Relaxed point defects in ZnCN2 (I-42d)

Each is one defect in a periodic cell, named by the atoms that it adds and removes. Nearby atoms may have rearranged, and its site needn't be the most stable one. Unless it was free, the lattice is the bulk crystal's, which may come from another functional.

One interstitial Ni atom (C16N32NiZn16, charge +3, atomic moments summing to 2.7 μB), loosely relaxed in HSE06:
65
Lattice="8.789 0 -5.4098 0 -8.789 -5.4098 0 8.789 -5.4098" pbc="T T T"
C 6.632 -0.549 -14.174
N 8.186 2.718 -13.958
N 6.074 -0.521 -13.089
C 8.203 2.217 -12.848
N 8.125 1.722 -11.73
Zn 6.435 0.626 -11.561
C 6.641 -3.863 -11.478
Zn 2.247 -0.444 -11.465
C 6.636 4.966 -11.477
N 3.815 -1.623 -11.193
N 4.862 1.816 -11.233
N 7.19 -3.987 -10.393
N 7.146 5.01 -10.367
C 4.783 2.367 -10.158
C 3.821 -2.149 -10.091
Zn 8.376 6.574 -10.124
N 6.999 -0.332 -9.902
N 1.753 0.674 -9.935
N 7.176 8.153 -9.854
N 4.738 2.95 -9.068
N 4.956 -6.112 -9.014
N 3.761 -2.672 -8.988
N 3.88 6.103 -8.975
Zn 3.033 4.343 -8.866
Zn 6.522 -4.882 -8.76
Zn 2.208 -3.9 -8.809
C 6.543 -0.487 -8.767
C 2.235 0.589 -8.817
Zn 6.516 4.036 -8.764
N 0.606 -2.599 -8.459
N 8.004 2.699 -8.535
N 6.101 -0.658 -7.656
N 2.736 0.585 -7.705
Zn 3.862 -6.57 -7.479
Zn 4.857 -2.267 -7.404
C 8.127 2.189 -7.433
Zn 4.893 6.674 -7.355
C 0.57 -2.185 -7.328
Zn 4.017 2.094 -7.348
N 2.561 -5.021 -7.183
N 6.116 -3.804 -7.172
N 2.773 3.684 -7.077
N 6.096 5.078 -7.146
N 8.182 1.656 -6.337
N 0.651 7.056 -6.346
C 2.128 -4.927 -6.068
N 0.662 -1.833 -6.141
Zn 2.378 -0.438 -6.113
Zn 6.634 0.387 -6.02
C 2.205 3.799 -6.016
N 3.835 -1.701 -5.797
N 5.047 1.587 -5.786
N 1.667 -4.888 -4.905
N 1.634 3.832 -4.931
Zn 0.385 -6.684 -4.711
Zn 0.255 -3.483 -4.732
C 3.884 -2.189 -4.678
Ni 0.03 -0.759 -4.659
C 4.969 2.132 -4.697
Zn 0.272 2.424 -4.744
N 1.483 0.543 -4.511
C 2.058 0.553 -3.399
N 0.433 -2.11 -3.335
N 2.602 0.619 -2.332
C 0.512 -1.954 -2.119

One interstitial Ni atom (C16N32NiZn16, charge +2, atomic moments summing to 1.9 μB), loosely relaxed in HSE06:
65
Lattice="8.789 0 -5.4098 0 -8.789 -5.4098 0 8.789 -5.4098" pbc="T T T"
C 6.611 -0.535 -14.168
N 8.19 2.665 -13.922
N 6.031 -0.508 -13.094
C 8.196 2.156 -12.816
N 8.11 1.66 -11.697
C 6.665 -3.868 -11.47
Zn 2.221 -0.46 -11.496
Zn 6.364 0.601 -11.535
C 6.622 4.962 -11.465
N 3.82 -1.627 -11.187
N 4.844 1.874 -11.243
N 7.231 -3.996 -10.394
N 7.116 5.029 -10.35
C 4.771 2.405 -10.162
C 3.833 -2.164 -10.092
Ni 8.744 -0.663 -10.106
Zn 8.381 6.59 -10.147
N 6.854 -0.375 -9.907
N 1.786 0.701 -9.945
N 7.177 8.171 -9.835
N 4.732 2.971 -9.061
N 4.968 -6.089 -9.018
N 3.78 -2.702 -8.996
N 3.874 6.092 -8.959
Zn 3 4.348 -8.851
Zn 2.19 -3.888 -8.821
C 6.448 -0.495 -8.76
C 2.267 0.589 -8.83
Zn 6.534 4.03 -8.757
Zn 6.563 -4.884 -8.75
N 0.62 -2.611 -8.483
N 8.009 2.677 -8.538
N 2.773 0.551 -7.721
N 6.063 -0.657 -7.622
Zn 3.847 -6.571 -7.504
Zn 4.873 -2.267 -7.41
C 0.612 -2.183 -7.352
Zn 4.03 2.068 -7.355
C 8.134 2.185 -7.425
Zn 4.893 6.668 -7.346
N 2.552 -5.012 -7.182
N 6.115 -3.825 -7.165
N 2.767 3.65 -7.083
N 6.109 5.075 -7.132
N 8.189 1.674 -6.32
N 0.662 7.061 -6.33
N 0.717 -1.81 -6.178
C 2.118 -4.912 -6.068
Zn 2.379 -0.467 -6.123
Zn 6.646 0.368 -6.034
C 2.205 3.767 -6.018
N 3.849 -1.734 -5.789
N 5.076 1.618 -5.791
N 1.651 -4.863 -4.907
N 1.644 3.797 -4.93
Zn 0.4 -6.666 -4.696
Zn 0.283 -3.362 -4.741
C 3.889 -2.209 -4.669
C 4.987 2.159 -4.702
Zn 0.31 2.354 -4.724
N 1.565 0.558 -4.551
C 2.105 0.557 -3.431
N 0.399 -2.056 -3.321
N 2.619 0.624 -2.342
C 0.495 -1.927 -2.115

One interstitial Ni atom (C16N32NiZn16, charge +1, atomic moments summing to 1 μB), relaxed in HSE06:
65
Lattice="8.789 0 -5.4098 0 -8.789 -5.4098 0 8.789 -5.4098" pbc="T T T"
C 6.554 -0.602 -14.254
N 8.129 2.616 -13.894
N 5.998 -0.624 -13.168
C 8.154 2.164 -12.768
Zn 6.318 0.4 -11.554
N 8.082 1.729 -11.619
C 6.547 -3.852 -11.486
Zn 2.184 -0.388 -11.538
C 6.654 4.966 -11.488
N 3.771 -1.623 -11.267
N 4.904 1.727 -11.27
N 7.061 -3.887 -10.377
N 7.166 5.022 -10.38
C 3.824 -2.134 -10.159
C 4.939 2.241 -10.161
Zn 8.389 -2.473 -10.094
Zn 8.404 6.607 -10.11
N 7.061 -0.709 -10.028
N 1.69 0.647 -9.931
N 7.103 8.139 -9.93
N 4.979 -6.142 -9.052
N 3.814 -2.649 -9.052
N 5.033 2.741 -9.057
N 3.76 6.045 -9.056
C 6.626 -0.638 -8.879
Zn 6.544 -4.913 -8.771
Zn 2.248 -3.879 -8.771
C 2.239 0.599 -8.845
Zn 6.58 4.012 -8.787
Zn 2.214 4.774 -8.787
N 0.663 -2.619 -8.485
N 8.17 2.793 -8.479
N 6.174 -0.664 -7.753
N 2.794 0.621 -7.758
Zn 3.88 -6.544 -7.468
Zn 4.913 -2.247 -7.467
Zn 4.015 2.21 -7.451
Zn 4.778 6.577 -7.45
C 0.638 -2.166 -7.358
C 8.19 2.238 -7.393
N 2.653 -4.978 -7.185
N 6.14 -3.815 -7.185
N 2.747 3.758 -7.181
N 6.046 5.029 -7.181
N 8.14 1.689 -6.307
N 0.654 7.097 -6.306
N 0.71 -1.731 -6.21
C 2.138 -4.97 -6.079
Zn 2.475 -0.403 -6.144
Zn 6.61 0.385 -6.128
C 2.246 3.85 -6.076
N 3.89 -1.729 -5.859
N 5.023 1.62 -5.857
Ni 0.001 -0.001 -5.416
N 1.627 -5.025 -4.971
N 1.731 3.885 -4.968
C 3.854 -2.243 -4.75
Zn 0.389 -6.61 -4.7
C 4.969 2.132 -4.749
Zn 0.404 2.47 -4.684
N 1.731 0.706 -4.618
C 2.166 0.635 -3.469
N 0.624 -2.796 -3.07
N 2.619 0.66 -2.343
C 0.604 -2.241 -1.983

One interstitial Ni atom (C16N32NiZn16), loosely relaxed in HSE06:
65
Lattice="8.789 0 -5.4098 0 -8.789 -5.4098 0 8.789 -5.4098" pbc="T T T"
C 6.569 -0.612 -14.232
N 8.17 2.693 -13.921
N 6.063 -0.637 -13.121
C 8.212 2.178 -12.815
N 8.182 1.659 -11.71
C 6.535 -3.865 -11.528
Zn 2.223 -0.365 -11.455
Zn 6.561 0.437 -11.538
C 6.597 4.989 -11.511
N 3.752 -1.695 -11.271
N 5.08 1.782 -11.278
N 7.051 -3.865 -10.421
N 7.101 5.013 -10.4
Zn 8.186 -2.272 -10.24
C 3.792 -2.196 -10.16
Zn 8.367 6.583 -10.167
C 5.01 2.226 -10.145
N 6.934 -0.699 -9.97
N 1.683 0.651 -9.85
N 7.074 8.132 -9.931
N 3.775 6.026 -9.055
N 5.022 -6.066 -9.044
N 3.756 -2.695 -9.047
N 5.019 2.688 -9.015
Zn 6.602 -4.85 -8.773
Zn 2.184 -3.945 -8.79
C 6.499 -0.621 -8.832
Zn 6.584 3.961 -8.812
Zn 2.159 4.813 -8.772
C 2.181 0.614 -8.739
N 0.613 -2.686 -8.558
N 8.148 2.707 -8.531
N 6.057 -0.631 -7.695
N 2.757 -8.021 -7.572
N 2.687 0.648 -7.629
C 0.56 -2.176 -7.452
Zn 4.791 6.596 -7.459
Zn 3.984 -6.478 -7.427
Zn 4.803 -2.215 -7.447
Zn 3.964 2.212 -7.425
C 8.179 2.2 -7.422
N 2.709 -4.925 -7.162
N 6.098 -3.753 -7.214
N 2.678 3.767 -7.185
N 6.037 5.003 -7.226
N 0.566 -1.669 -6.339
N 8.141 1.692 -6.313
N 0.65 7.134 -6.312
C 2.175 -4.937 -6.066
Zn 2.21 -0.426 -6.063
Zn 6.578 0.415 -6.106
C 2.183 3.802 -6.07
N 3.745 -1.734 -5.857
N 5.019 1.687 -5.841
N 1.65 -5.011 -4.966
N 1.689 3.763 -4.955
C 3.797 -2.251 -4.753
Zn 0.408 -6.591 -4.721
Zn 0.436 2.189 -4.696
C 4.986 2.203 -4.736
N 1.736 0.666 -4.416
Ni 1.159 -0.976 -3.714
N 0.579 -2.683 -3.155
C 2.196 0.503 -3.231
C 0.615 -2.01 -2.077

One interstitial Ni atom (C16N32NiZn16, charge -1, atomic moments summing to 0.6 μB), relaxed in HSE06:
65
Lattice="8.789 0 -5.4098 0 -8.789 -5.4098 0 8.789 -5.4098" pbc="T T T"
C 6.56 -0.633 -14.126
N 8.141 2.667 -13.986
N 6.056 -0.674 -13.017
C 8.181 2.135 -12.886
N 8.164 1.607 -11.789
C 6.628 -3.801 -11.518
Zn 2.263 -0.415 -11.546
C 6.617 5.008 -11.506
Zn 6.56 0.363 -11.397
N 3.752 -1.757 -11.28
N 5.058 1.731 -11.236
N 7.14 -3.753 -10.415
N 7.132 5.027 -10.4
C 3.776 -2.264 -10.171
Zn 8.399 -2.123 -10.178
Zn 8.391 6.63 -10.213
C 5.025 2.238 -10.124
N 1.743 0.675 -9.96
N 7.141 -0.619 -9.826
N 7.051 8.135 -9.833
N 3.736 -2.769 -9.061
N 3.751 6.044 -9.07
N 5.037 -5.987 -9.009
N 5.068 2.743 -9.017
Zn 6.656 -4.764 -8.794
Zn 2.157 -4.022 -8.797
C 2.232 0.631 -8.843
Zn 6.725 3.944 -8.776
Zn 2.088 4.857 -8.745
N 0.625 -2.71 -8.599
C 6.884 -0.473 -8.59
N 8.188 2.606 -8.574
N 5.973 -0.549 -7.697
N 2.724 0.654 -7.727
C 8.197 1.843 -7.584
C 0.604 -2.174 -7.502
Zn 4.844 -2.154 -7.53
Zn 3.985 2.227 -7.454
Zn 4.799 6.517 -7.466
Zn 4.008 -6.536 -7.41
Ni 8.455 -0.141 -7.375
N 2.673 -5.034 -7.177
N 6.112 -3.728 -7.206
N 2.688 3.763 -7.202
N 6.119 5.008 -7.219
N 0.643 -1.644 -6.406
N 8.087 1.556 -6.353
N 0.624 7.231 -6.379
C 2.153 -4.995 -6.071
Zn 2.246 -0.433 -6.143
C 2.176 3.773 -6.093
Zn 6.378 0.353 -5.996
N 3.77 -1.739 -5.884
N 4.941 1.739 -5.79
N 1.637 -5.025 -4.968
N 1.664 3.716 -4.988
Zn 0.368 -6.619 -4.798
C 3.794 -2.243 -4.771
Zn 0.41 2.1 -4.763
C 4.956 2.277 -4.695
N 1.81 0.638 -4.543
C 2.318 0.603 -3.434
N 0.628 -2.638 -3.178
N 2.834 0.635 -2.327
C 0.423 -1.84 -2.227

One interstitial Ni atom (C16N32NiZn16, charge -2), relaxed in HSE06:
65
Lattice="8.789 0 -5.4098 0 -8.789 -5.4098 0 8.789 -5.4098" pbc="T T T"
C 6.664 -0.632 -14.167
N 8.123 2.697 -13.911
N 6.103 -0.667 -13.079
C 8.132 2.209 -12.791
N 8.074 1.729 -11.673
C 6.488 -3.871 -11.558
Zn 2.045 -0.418 -11.478
C 6.515 5.007 -11.534
Zn 6.576 0.314 -11.406
N 5 1.626 -11.28
N 3.751 -1.645 -11.233
N 7.039 -3.905 -10.472
N 7.012 5.043 -10.417
Zn 8.454 6.492 -10.303
Zn 8.406 -2.429 -10.25
C 4.975 2.137 -10.176
C 3.786 -2.168 -10.137
N 7.212 -0.745 -9.897
N 1.627 0.621 -9.807
N 7.219 8.14 -9.838
N 5.022 2.652 -9.068
N 5.026 -6.129 -9.033
N 3.757 -2.682 -9.026
N 3.707 6.082 -9.036
Zn 6.564 -4.82 -8.783
Zn 2.266 -4.012 -8.769
Zn 6.524 3.984 -8.834
C 2.174 0.579 -8.721
Zn 2.079 4.857 -8.663
N 0.646 -2.791 -8.634
C 7.08 -0.612 -8.607
N 8.146 2.824 -8.493
N 6.216 -0.617 -7.671
N 2.729 0.59 -7.633
Zn 3.897 -6.744 -7.515
C 0.624 -2.263 -7.535
Zn 4.863 -2.023 -7.508
Zn 4.738 6.648 -7.454
Zn 4.032 2.129 -7.436
C 8.186 2.305 -7.385
N 2.738 -5.051 -7.158
N 6.02 -3.739 -7.234
N 2.765 3.706 -7.171
N 5.955 5.014 -7.24
N 0.655 -1.758 -6.426
N 0.629 7.083 -6.421
N 8.157 1.805 -6.275
Zn 6.733 0.347 -6.075
C 2.259 3.747 -6.06
C 2.24 -5.013 -6.044
Zn 2.171 -0.424 -6.006
N 3.769 -1.701 -5.849
N 5.101 1.643 -5.84
N 1.747 3.727 -4.955
N 1.745 -5.043 -4.928
Zn 0.433 -6.559 -4.671
C 3.774 -2.211 -4.74
C 5.029 2.149 -4.734
Zn 0.415 2.216 -4.679
N 1.588 0.617 -4.459
Ni 0.131 -0.355 -3.545
C 1.765 0.393 -3.161
N 0.5 -2.81 -3.134
C 0.429 -1.818 -2.288
N 2.582 0.624 -2.22
